Relaxed structures from a DFT study of the reaction SiH3* → SiH* + H2(g) (elimination from an adsorbed fragment; the group's H leaves with one of its own H atoms) at two bonded surface atoms (Ge-SiH3 and Ge-H) on otherwise H-covered Si(110)

They can include metastable forms and reference structures, such as a clean host or a free molecule. Learned potentials proposed many of the starting structures, and made any amorphous part.

A slab (Ge2H26Si59), relaxed in r2SCAN+rVV10 with the first 24 atoms held:
87
Lattice="11.5311 0 0 0 10.8716 0 0 0 25" pbc="T T F"
H 0 0.499 6
H 3.844 0.499 6
H 7.687 0.499 6
H 1.922 3.578 6
H 5.766 3.578 6
H 9.609 3.578 6
H 0 5.934 6
H 3.844 5.934 6
H 7.687 5.934 6
H 1.922 9.014 6
H 5.766 9.014 6
H 9.609 9.014 6
Si 0 1.359 7.217
Si 3.844 1.359 7.217
Si 7.687 1.359 7.217
Si 1.922 2.718 7.217
Si 5.766 2.718 7.217
Si 9.609 2.718 7.217
Si 0 6.795 7.217
Si 3.844 6.795 7.217
Si 7.687 6.795 7.217
Si 1.922 8.154 7.217
Si 5.766 8.154 7.217
Si 9.609 8.154 7.217
Si 0.003 0.001 9.129
Si 3.847 0.004 9.132
Si 7.686 0.002 9.131
Si 1.925 4.076 9.13
Si 5.767 4.073 9.14
Si 9.607 4.075 9.13
Si 0 5.429 9.127
Si 3.847 5.434 9.129
Si 7.687 5.433 9.127
Si 1.923 9.515 9.128
Si 5.767 9.513 9.132
Si 9.61 9.516 9.127
Si 0.003 1.366 11.043
Si 9.609 2.719 11.049
Si -0.001 6.789 11.042
Si 3.844 6.795 11.045
Si 7.693 6.797 11.042
Si 1.919 8.147 11.04
Si 5.769 8.15 11.049
Si 9.615 8.154 11.041
Si 3.849 1.358 11.057
Si 7.685 1.361 11.054
Si 1.927 2.72 11.053
Si 5.766 2.725 11.078
Si 0.003 0.012 12.962
Si 1.922 4.079 12.972
Si 5.771 4.104 12.997
Si 9.611 4.077 12.97
Si 0 5.439 12.967
Si 3.84 5.445 12.972
Si 7.699 5.451 12.966
Si 1.914 9.511 12.952
Si 5.772 9.494 12.978
Si 9.62 9.519 12.955
Si 3.845 10.844 12.955
Si 7.69 10.862 12.965
Ge 3.821 1.339 14.903
Si 7.712 1.341 14.88
Si 11.526 1.37 14.881
Si 1.896 2.727 14.892
Si 9.608 2.707 14.88
Si 0.003 6.81 14.876
Si 3.825 6.817 14.878
Si 7.715 6.817 14.875
Si 5.77 8.131 14.9
Si 1.914 8.165 14.87
Si 9.624 8.167 14.87
Ge 5.795 2.742 14.965
H 7.722 0.469 16.095
H 11.527 0.492 16.091
H 1.9 3.603 16.104
H 9.601 3.581 16.095
H 0.001 5.941 16.092
H 3.761 5.938 16.083
H 7.782 5.933 16.077
H 1.912 9.042 16.081
H 5.774 9.015 16.106
H 9.627 9.042 16.082
H 3.812 0.446 16.156
Si 5.796 3.725 17.145
H 5.782 5.204 17.183
H 4.591 3.224 17.857
H 7.005 3.242 17.863

A slab (Ge2H24Si59), relaxed in r2SCAN+rVV10 with the first 24 atoms held:
85
Lattice="11.5311 0 0 0 10.8716 0 0 0 25" pbc="T T F"
H 0 0.499 6
H 3.844 0.499 6
H 7.687 0.499 6
H 1.922 3.578 6
H 5.766 3.578 6
H 9.609 3.578 6
H 0 5.934 6
H 3.844 5.934 6
H 7.687 5.934 6
H 1.922 9.014 6
H 5.766 9.014 6
H 9.609 9.014 6
Si 0 1.359 7.217
Si 3.844 1.359 7.217
Si 7.687 1.359 7.217
Si 1.922 2.718 7.217
Si 5.766 2.718 7.217
Si 9.609 2.718 7.217
Si 0 6.795 7.217
Si 3.844 6.795 7.217
Si 7.687 6.795 7.217
Si 1.922 8.154 7.217
Si 5.766 8.154 7.217
Si 9.609 8.154 7.217
Si 0.002 -0.001 9.128
Si 3.842 0.002 9.134
Si 1.92 4.072 9.134
Si 5.765 4.073 9.13
Si 9.61 4.078 9.129
Si 0.004 5.436 9.131
Si 3.844 5.433 9.128
Si 7.685 5.431 9.121
Si 1.922 9.516 9.127
Si 5.765 9.516 9.128
Si 9.611 9.516 9.13
Si 7.687 10.87 9.131
Si 5.761 2.706 11.045
Si 9.607 2.71 11.039
Si 0.011 6.804 11.045
Si 3.844 6.801 11.038
Si 7.691 6.815 11.019
Si 9.618 8.157 11.05
Si 7.687 1.348 11.056
Si 11.521 1.344 11.054
Si 3.841 1.355 11.06
Si 1.914 2.708 11.056
Si 1.933 8.17 11.051
Si 5.762 8.164 11.051
Si 5.762 4.082 12.94
Si 3.839 5.44 12.95
Si 7.683 5.409 12.891
Si 3.864 0.041 13.013
Si 1.919 4.078 12.964
Si 9.62 4.068 12.954
Si -0.001 5.438 12.954
Si 1.937 9.54 12.971
Si 5.764 9.523 12.975
Si 9.593 9.473 13
Si 7.696 10.869 12.989
Si 11.522 10.85 12.978
Si 7.605 6.757 14.787
Si 0.025 1.361 14.872
Si 7.723 1.383 14.882
Si 9.65 2.704 14.866
Si 1.907 2.75 14.899
Si 3.786 6.802 14.861
Si 11.526 6.778 14.883
Si 5.716 8.134 14.874
Si 9.569 8.065 14.922
Si 1.888 8.166 14.866
Ge 3.907 1.473 14.961
Ge 5.903 2.91 15.016
H 7.373 5.751 16.007
H 0.013 0.499 16.094
H 7.72 0.518 16.102
H 1.837 3.645 16.094
H 9.696 3.594 16.064
H 0.043 5.899 16.089
H 3.752 5.935 16.073
H 9.522 8.928 16.14
H 1.901 9.019 16.094
H 5.787 8.973 16.107
H 3.893 0.556 16.2
Si 6.286 4.534 16.849
H 7.606 3.845 17.172
